Relaxed structures: GaAs/In0.25Al0.25Ga0.5As0.0625P0.9375 on GaAs(001)

Each layer is strained to the substrate's lattice, and an alloy is one quasirandom cell.

Bulk In0.25Al0.25Ga0.5As0.0625P0.9375, strained in its (001) plane (4 Al, 1 As, 8 Ga, 4 In and 15 P atoms), relaxed in r2SCAN+rVV10:
32
Lattice="7.9917 0 0 0 7.9917 0 0 0 10.9669" pbc="T T T"
Ga 0.02 3.983 0.647
In 0.027 0.014 0.677
Ga 3.971 0.013 0.677
Ga 3.983 3.983 0.662
P 5.986 3.901 1.946
P 5.883 0.097 2.035
P 2.016 3.996 2.028
P 2.111 0 2.116
Al 2.043 2.01 3.392
Al 5.938 2.019 3.393
Ga 2.053 5.983 3.39
In 5.937 5.972 3.4
P 7.99 1.987 4.6
P 0.104 6.003 4.692
P 3.983 2.007 4.812
P 3.888 5.992 4.896
In 0.016 0.02 6.194
Al 3.973 0.016 6.207
In 0.059 3.974 6.153
Ga 3.935 3.987 6.166
P 2.102 3.984 7.63
As 5.892 3.992 7.599
P 5.897 7.989 7.625
P 2.09 0.011 7.651
Ga 2.048 2.009 8.943
Ga 2.046 5.98 8.946
Al 5.953 1.967 8.969
Ga 5.95 6.015 8.97
P 0.02 2.086 10.187
P 0.008 5.911 10.215
P 3.979 1.99 10.314
P 3.991 6.001 10.338

A superlattice of the two layers (6 Al, 25 As, 36 Ga, 6 In and 23 P atoms), relaxed in r2SCAN:
96
Lattice="7.9917 0 0 0 7.9917 0 0 0 33.4037" pbc="T T T"
Ga 0.024 0.019 0.672
Ga 3.976 0.021 0.672
Ga 0.023 3.979 0.682
Ga 3.978 3.979 0.713
As 1.999 0.023 2.112
As 5.996 0.001 2.067
As 1.993 3.975 2.129
As 6.003 3.996 2.085
Ga 1.996 1.995 3.544
Ga 5.997 1.995 3.494
Ga 1.996 5.998 3.504
Ga 5.997 5.998 3.491
As 4.008 1.997 4.927
As 7.981 1.996 4.931
As 4 5.995 4.913
As 7.989 5.997 4.917
Ga 4 3.999 6.335
Ga 7.988 3.999 6.336
Ga 4 7.989 6.335
Ga 7.988 7.989 6.337
As 1.997 0 7.746
As 1.998 3.996 7.75
As 5.993 3.998 7.756
As 5.995 7.99 7.752
Ga 1.996 1.995 9.166
Ga 5.995 1.995 9.168
Ga 1.996 5.997 9.165
Ga 5.995 5.997 9.167
As -0.001 1.996 10.589
As 3.996 1.989 10.58
As 3.997 6.004 10.574
As 7.989 5.996 10.583
Ga 3.998 4 11.968
Ga 7.989 3.999 12
Ga 3.997 7.989 12.011
Ga 7.988 7.988 12.008
As 2.015 4.007 13.386
As 5.975 3.998 13.398
As 1.994 7.981 13.424
As 5.995 7.989 13.438
Ga 2.006 2.016 14.793
Ga 5.977 2.017 14.833
Ga 2.008 5.976 14.842
Ga 5.979 5.975 14.843
As 3.97 2 16.241
As 0.016 2.089 16.188
As 7.99 5.902 16.23
As 3.993 5.993 16.283
In 0.016 0.018 17.73
Ga 3.977 0.019 17.683
Ga 0.021 3.976 17.724
Ga 3.978 3.978 17.684
P 5.971 3.894 18.99
P 2.12 0.003 19.142
P 5.868 0.101 19.072
P 2.026 3.992 19.078
Al 2.049 2.003 20.436
Al 5.931 2.016 20.439
Ga 2.057 5.988 20.429
In 5.93 5.972 20.438
P 7.99 1.986 21.639
P 0.102 6.005 21.727
P 3.982 2.004 21.86
P 3.888 5.995 21.94
In 0.014 0.02 23.236
In 0.056 3.975 23.196
Ga 3.934 3.987 23.206
Al 3.973 0.015 23.253
As 5.888 3.992 24.645
P 2.092 0.01 24.693
P 2.104 3.984 24.672
P 5.895 7.99 24.67
Ga 2.054 2.009 25.986
Al 5.946 1.966 26.017
Ga 2.052 5.98 25.988
Ga 5.945 6.017 26.018
P 0.021 2.084 27.217
P 0.01 5.911 27.246
P 3.977 1.988 27.377
P 3.99 6.002 27.399
Ga 0.021 3.983 28.636
In 0.032 0.014 28.671
Ga 3.967 0.013 28.72
Ga 3.983 3.983 28.697
P 5.908 0.096 30.05
P 6.012 3.901 29.953
P 1.989 3.996 30.038
P 2.085 7.988 30.152
Al 2.011 2.02 31.411
Al 5.984 2.021 31.4
Ga 2.013 5.967 31.418
In 5.986 5.968 31.408
P 0.003 2.004 32.716
P 3.997 2.027 32.741
P 0.099 5.99 32.808
P 3.903 5.973 32.834
